Relaxed structures: I4/mmm In(001) on P6/mmm ZrB2(10-11)

4 cells of In(001) on 3 of ZrB2(10-11), with [010] along [1-10-1]; the film is strained by +1.5% and −4.2% in the plane and +3.2% along its normal. The learned potential PET-MAD placed the film on the substrate, for up to three pairs of terminations. DFT then relaxed up to 6 Å on each side of the interface, with the rest of the substrate held and the rest of the film rigid, and the same atoms of each slab alone.

The interface (B36In20Zr18), relaxed in r2SCAN+rVV10:
74
Lattice="-4.7469 -4.4825 0 4.7469 -4.4825 0 0 0 38.4" pbc="T T F"
B 0.002 -6.495 7.638
B -1.581 -2.013 7.638
B 1.584 -2.013 7.638
Zr -3.164 -3.911 7.886
Zr 0 -3.911 7.886
Zr 3.165 -3.911 7.886
B -1.581 -5.885 8.115
B 1.584 -5.885 8.115
B 0.002 -1.402 8.115
B -1.582 -4.738 9.664
B 1.583 -4.738 9.664
B 0.001 -0.256 9.664
Zr 0 -6.7 10.06
Zr -1.583 -2.218 10.06
Zr 1.582 -2.218 10.06
B -3.165 -4.175 10.37
B 0 -4.175 10.37
B 3.164 -4.175 10.37
B -3.164 -3.06 11.839
B 0 -3.06 11.839
B 3.165 -3.06 11.839
Zr -1.582 -5.016 12.194
Zr 1.583 -5.016 12.194
Zr 0 -0.533 12.194
B 0 -6.989 12.551
B -1.582 -2.506 12.551
B 1.582 -2.506 12.551
B -3.165 -5.872 13.997
B 0 -5.872 13.997
B 3.165 -5.872 13.997
Zr 0.001 -3.35 14.356
Zr 3.164 -3.35 14.356
Zr -3.164 -3.349 14.357
B -1.582 -5.307 14.713
B 1.582 -5.306 14.713
B -0.001 -0.824 14.713
B 0 -8.671 16.184
B -1.582 -4.188 16.185
B 1.583 -4.186 16.194
Zr 0 -6.14 16.513
Zr -1.582 -1.658 16.513
Zr 1.582 -1.666 16.511
B -3.164 -3.616 16.891
B -0.005 -3.619 16.897
B 3.17 -3.619 16.896
B 1.583 -6.948 18.342
B -1.57 -6.971 18.357
B -0.012 -2.489 18.357
Zr 0.01 -8.931 18.692
Zr -1.592 -4.449 18.693
Zr 1.582 -4.433 18.722
B 1.582 -1.943 18.909
B -0.005 -6.421 18.959
B -1.576 -1.938 18.96
In -3.168 -3.04 20.94
In 1.586 -2.028 21.213
In -0.133 -5.006 21.306
In 3.298 -5.013 21.302
In -0.857 -7.149 23.466
In -0.698 -2.654 23.47
In -3.145 -4.752 23.781
In 1.59 -4.885 23.852
In 1.59 -7.065 26.053
In -0.783 -4.824 26.053
In 3.963 -4.824 26.053
In 1.59 -2.582 26.053
In -0.784 -7.071 28.438
In -3.158 -4.829 28.438
In 1.589 -4.829 28.438
In -0.784 -2.588 28.438
In 1.588 -7.068 30.844
In -0.785 -4.827 30.844
In 3.962 -4.827 30.844
In 1.588 -2.586 30.844

The strained slab of I4/mmm In(001) alone (In20), relaxed in r2SCAN+rVV10:
20
Lattice="-4.7469 -4.4825 0 4.7469 -4.4825 0 0 0 23.04" pbc="T T F"
In 1.59 -7.002 6.73
In -0.783 -4.761 6.73
In 3.964 -4.761 6.73
In 1.59 -2.519 6.73
In -0.783 -7.003 9.136
In -3.156 -4.762 9.136
In 1.591 -4.762 9.136
In -0.783 -2.521 9.136
In 1.593 -7.002 11.519
In -0.781 -4.76 11.519
In 3.966 -4.76 11.519
In 1.593 -2.519 11.519
In -0.782 -7.007 13.904
In -3.155 -4.766 13.904
In 1.592 -4.766 13.904
In -0.782 -2.525 13.904
In 1.591 -7.005 16.31
In -0.782 -4.763 16.31
In 3.965 -4.763 16.31
In 1.591 -2.522 16.31
